Computed properties of K2Ag2TiS4 (P1)

K2Ag2TiS4 was derived from K2Ag2TiS4 (C222; itself a constructed crystal) by rearranging the Ti and Ag atoms into a pattern of space group P1.

We optimised the atoms and lattice with plane-wave r2SCAN in VASP. We then ran the hybrid HSE06 (VASP) on the result.

Computing times, on virtual CPUs of a shared Intel Xeon server
Method | k-points | One run
r2SCAN (VASP) | 5×4×4 | 4.3 min on 16 CPUs
OFR2 (VASP) | 5×4×4 | 19 min on 8 CPUs
r2SCAN0 (VASP) | 3×2×2 | 8.8 min on 16 CPUs
HSE06 (VASP) | 6×4×4 | 84 min on 16 CPUs
One run is the wall time to compute the 18-atom cell from scratch, at fixed geometry with those k-points, plus any analysis of its bands, orbitals and charges, which differs between methods. HSE06 (VASP) takes its exact exchange from every second k-point along each axis.

The formation energy's elemental references include the S8 molecule.

The crystal is triclinic (P1). Its primitive cell in extended XYZ format, in Å:
18
Lattice="3.0443 -6.7196 -0.0312 6.0294 -0.0059 5.7082 -5.9639 0.0796 5.6404" pbc="T T T"
S 4.819 -1.185 4.397
S -1.677 -1.457 4.366
S 4.546 -4.865 4.406
S -1.251 -5.346 4.442
S 1.487 -5.442 6.933
S 1.872 -5.208 1.243
S 1.509 -1.292 1.22
S 1.617 -1.822 6.876
K -1.233 -3.167 7.185
K 4.392 -3.388 7.129
K 1.767 -3.36 4.165
K 1.398 -3.343 9.859
Ti -2.8 -0.018 5.667
Ti -2.929 -6.547 5.631
Ag 6.082 -6.584 5.72
Ag 0.211 -0.09 5.555
Ag 5.595 -6.379 2.833
Ag 2.55 -0.359 8.553

At 0 K, the machine-learned potential MACE-MPA-0 finds no imaginary vibration at the zone centre. In r2SCAN another ordering, of space group C222, lies 102 meV/atom lower.

Property | r2SCAN | HSE06
Band gap (eV) | 0.44 | 1.19
Formation energy (eV/atom) | −1.047 | n/a
Volume per atom (Å³) | 25.32 | n/a

In r2SCAN the gap is direct in this ordered cell; the valence edge is mainly S p and Ag d; the conduction edge is mainly Ti d. r2SCAN0 typically makes a semiconductor's gap 0.7 eV too wide. The hybrid r2SCAN0 in the program VASP disagrees on the band gap, giving 2.02 eV.